Relaxed crystal structures

CuBi (Pmma), relaxed in vdW-DF-cx:
{"group": "Pmma", "cell": {"a": 5.152, "b": 4.188, "c": 7.876}, "sites": [["Cu", "2a", 0, 0, 0], ["Cu", "2f", 0.25, 0.5, 0.0818], ["Bi", "2e", 0.25, 0, 0.323], ["Bi", "2f", 0.25, 0.5, 0.7402]]}

NaBi (P4/mmm), relaxed in vdW-DF-cx:
{"group": "P4/mmm", "cell": {"a": 3.401, "c": 4.874}, "sites": [["Bi", "1a", 0, 0, 0], ["Na", "1d", 0.5, 0.5, 0.5]]}

InBi (P4/nmm), relaxed in vdW-DF-cx:
{"group": "P4/nmm", "origin": 1, "cell": {"a": 4.902, "c": 4.894}, "sites": [["In", "2a", 0, 0, 0], ["Bi", "2c", 0, 0.5, 0.3997]]}

KBi (P4/mmm), relaxed in vdW-DF-cx:
{"group": "P4/mmm", "cell": {"a": 3.468, "c": 5.485}, "sites": [["Bi", "1a", 0, 0, 0], ["K", "1d", 0.5, 0.5, 0.5]]}

KBi (Pmma), relaxed in vdW-DF-cx:
{"group": "Pmma", "cell": {"a": 4.934, "b": 5.47, "c": 5.045}, "sites": [["K", "2e", 0.25, 0, 0.2372], ["Bi", "2f", 0.25, 0.5, 0.7053]]}

RbBi (Pmma), relaxed in vdW-DF-cx:
{"group": "Pmma", "cell": {"a": 4.967, "b": 5.69, "c": 5.312}, "sites": [["Rb", "2e", 0.25, 0, 0.2342], ["Bi", "2f", 0.25, 0.5, 0.6896]]}

KBi (Imma), relaxed in vdW-DF-cx:
{"group": "Imma", "cell": {"a": 10.988, "b": 4.928, "c": 5.033}, "sites": [["K", "4d", 0.25, 0.25, 0.75], ["Bi", "4e", 0, 0.25, 0.2072]]}

KBi (Pmma), relaxed in vdW-DF-cx:
{"group": "Pmma", "cell": {"a": 7.034, "b": 5.466, "c": 7.109}, "sites": [["Bi", "4j", 0.0244, 0.5, 0.2292], ["K", "2e", 0.25, 0, 0.9876], ["K", "2e", 0.25, 0, 0.5019]]}

KBi (P4/mmm), relaxed in vdW-DF-cx:
{"group": "P4/mmm", "cell": {"a": 7.122, "c": 5.436}, "sites": [["Bi", "4k", 0.2271, 0.2271, 0.5], ["K", "1a", 0, 0, 0], ["K", "1c", 0.5, 0.5, 0], ["K", "2f", 0, 0.5, 0]]}

RbBi (P4/mmm), relaxed in vdW-DF-cx:
{"group": "P4/mmm", "cell": {"a": 7.278, "c": 5.705}, "sites": [["Bi", "4k", 0.2211, 0.2211, 0.5], ["Rb", "1a", 0, 0, 0], ["Rb", "1c", 0.5, 0.5, 0], ["Rb", "2f", 0, 0.5, 0]]}

PtBi (P63/mmc), relaxed in vdW-DF-cx:
{"group": "P6_3/mmc", "cell": {"a": 4.368, "c": 5.515}, "sites": [["Pt", "2a", 0, 0, 0], ["Bi", "2c", "1/3", "2/3", 0.25]]}

KBi (Pmma), relaxed in r2SCAN+rVV10:
{"group": "Pmma", "cell": {"a": 7.119, "b": 5.463, "c": 7.107}, "sites": [["Bi", "4j", 0.0285, 0.5, 0.2268], ["K", "2e", 0.25, 0, 0.9836], ["K", "2e", 0.25, 0, 0.5015]]}
